Relaxed structures: amorphous Ta61Zr39 oxide

A learned potential made each cell by melting and quenching, and DFT then relaxed it at 0 K.

A cell of the glass, with its volume free (O67Ta18Zr11), relaxed in r2SCAN+rVV10:
96
Lattice="10.9123 0 0 0 10.9123 0 0 0 10.9123" pbc="T T T"
Ta 5.865 2.234 0.015
Ta 9.727 7.075 0.117
O 3.881 9.446 0.286
O 10.411 5.133 0.367
O 4.952 4.414 0.642
O 0.436 7.777 0.816
O 8.231 6.088 0.939
O 1.976 0.743 1.051
O 4.462 1.488 1.104
Zr 8.627 4.022 1.091
O 9.864 2.403 1.503
O 3.989 7.096 1.648
O 10.52 10.563 1.555
Ta 3.428 5.32 1.707
O 6.715 2.664 1.822
O 9.112 8.224 1.82
O 2.664 3.452 1.968
Zr 3.972 9.017 2.317
Ta 3.101 1.714 2.403
Ta 0.01 8.862 2.404
O 1.825 5.792 2.707
O 1.879 9.035 2.737
Ta 10.182 1.102 2.795
O 5.831 9.813 2.835
O 7.643 4.599 2.943
Zr 8.378 6.761 3.099
O 8.398 0.446 3.188
O 9.955 4.963 3.179
O 4.631 5.04 3.311
O 6.453 7.021 3.294
Ta 5.945 3.501 3.429
O 1.175 1.46 3.452
O 3.361 10.858 3.475
O 4.49 2.336 3.624
O 10.658 7.384 3.711
Ta 7.174 10.219 4.028
O 10.824 10.202 4.033
Ta 0.617 5.668 4.093
O 4.01 7.991 4.128
O 9.836 2.373 4.305
O 8.215 8.707 4.448
Ta 1.79 10.402 4.526
Zr 8.688 4.056 4.742
Ta 5.166 6.687 4.674
O 7.013 2.681 4.776
O 1.869 4.054 4.844
O 6.24 4.87 5.116
O 8.495 6.173 5.11
Zr 0.613 2.39 5.592
O 1.596 6.473 5.561
O 10.536 4.566 5.7
O 1.999 9.033 5.738
O 6.574 10.784 5.676
O 1.783 0.778 5.873
O 6.21 7.646 5.953
O 4.025 5.916 6.147
Ta 8.084 7.747 6.37
O 4.272 3.335 6.535
Ta 2.507 4.892 6.512
O 10.117 7.474 6.585
Ta 6.133 3.811 6.737
O 8.263 4.062 6.85
O 10.112 1.891 6.964
O 1.786 3.016 7.181
Zr 1.132 7.943 7.159
O 4.492 0.908 7.446
O 8.174 9.365 7.434
O 6.78 2.205 7.548
Zr 9.77 5.556 7.452
Zr 6.386 0.107 7.737
O 1.125 5.746 7.746
O 8.031 6.559 7.788
O 0.108 9.545 7.941
Ta 3.417 2.242 8.054
O 5.923 4.866 8.209
Zr 8.808 2.524 8.254
O 5.336 9.466 8.45
O 3.063 4.487 8.458
O 8.26 0.566 8.604
O 2.552 8.166 8.641
O 10.105 4.034 8.792
Ta 9.481 9.981 8.828
O 2.378 0.887 9.035
O 10.452 6.63 9.278
O 4.585 2.826 9.514
Ta 4.12 8.622 9.548
Zr 4.536 5.09 9.696
O 10.407 0.511 9.831
Zr 0.922 4.954 9.762
O 4.977 7.027 9.847
O 6.205 0.741 10.011
O 9.049 8.684 10.084
O 1.169 3.014 10.319
Ta 1.149 1.203 10.385
O 7.662 3.2 10.384
O 2.638 5.486 10.806

A cell of the glass, with its volume free (O67Ta18Zr11), relaxed in r2SCAN+rVV10:
96
Lattice="10.8955 0 0 0 10.8955 0 0 0 10.8955" pbc="T T T"
Ta 2.814 1.367 0.074
O 8.775 7.615 0.055
O 9.751 10.235 0.149
O 1.291 2.508 0.16
O 1.844 10.559 0.273
O 6.496 2.9 0.396
Ta 0.343 4.07 0.518
Zr 5.802 0.754 0.966
O 10.697 6.078 1.043
O 4.135 2.078 1.143
O 7.973 0.997 1.267
O 9.891 2.925 1.287
O 8.198 4.892 1.39
O 3.317 6.506 1.501
Ta 8.036 3.036 1.613
O 6.981 7.461 1.849
O 4.314 10.356 1.907
Zr 9.016 6.547 2.049
Ta 9.149 10.417 1.979
O 1.315 4.306 2.158
O 10.178 8.695 2.412
O 1.926 0.994 2.633
O 7.768 9.6 2.887
O 6.218 0.88 2.992
O 2.419 8.549 3.087
Ta 2.956 10.379 3.138
O 9.987 0.688 3.189
O 7.722 3.155 3.435
Ta 3.329 6.818 3.413
O 10.103 5.405 3.497
O 5.045 7.486 3.724
O 3.17 4.948 3.824
Ta 0.955 4.628 3.928
O 7.807 6.132 3.89
O 1.314 6.604 3.935
Zr 6.992 7.983 3.955
Zr 0.313 8.451 4.141
Ta 0.628 1.389 4.174
O 1.948 2.851 4.277
O 1.103 10.307 4.323
O 10.46 3.173 4.378
O 4.754 2.427 4.545
Ta 5.675 0.774 4.687
Zr 8.706 4.421 4.727
O 3.952 10.76 4.69
O 9.373 8.188 4.969
O 6.437 9.804 5.151
Ta 3.532 3.58 5.312
O 3.338 7.04 5.628
O 1.711 4.849 5.931
O 4.808 4.78 5.921
O 0.694 1.23 6.035
O 6.853 1.402 6.035
O 6.823 7.392 6.113
O 9.603 5.62 6.175
O 0.794 7.984 6.254
O 8.379 3.353 6.59
O 2.931 2.538 6.743
Ta 1.913 6.494 6.844
Zr 5.068 6.516 6.891
Zr 9.742 7.583 6.949
Ta 6.721 9.213 6.944
O 8.598 9.355 7.333
O 4.954 8.549 7.453
Ta 1.4 1.848 7.759
Ta 7.348 2.075 7.779
O 0.22 3.204 8.014
Zr 9.493 4.555 7.997
O 6.208 10.708 8.046
O 0.445 6.224 8.085
O 5.929 5.343 8.186
O 3.236 6.44 8.242
O 5.693 2.568 8.544
O 8.943 6.49 8.507
O 0.662 0.258 8.589
O 8.453 0.913 8.761
O 2.88 9.535 8.777
O 7.891 3.628 8.991
O 6.989 8.385 8.997
O 10.432 8.721 8.982
O 2.768 1.879 9.154
Zr 4.917 9.555 9.306
Zr 8.549 9.909 9.458
Ta 1.261 9.637 9.625
Ta 6.007 4.175 9.67
O 10.091 4.693 9.983
Zr 10.524 6.779 10.008
O 4.465 0.315 10.311
O 4.308 4.829 10.281
O 1.591 7.758 10.294
O 1.7 5.185 10.403
O 4.768 7.76 10.416
O 6.741 5.779 10.538
Ta 3.147 6.341 10.494
Ta 6.782 7.576 10.855
O 6.693 9.874 10.855
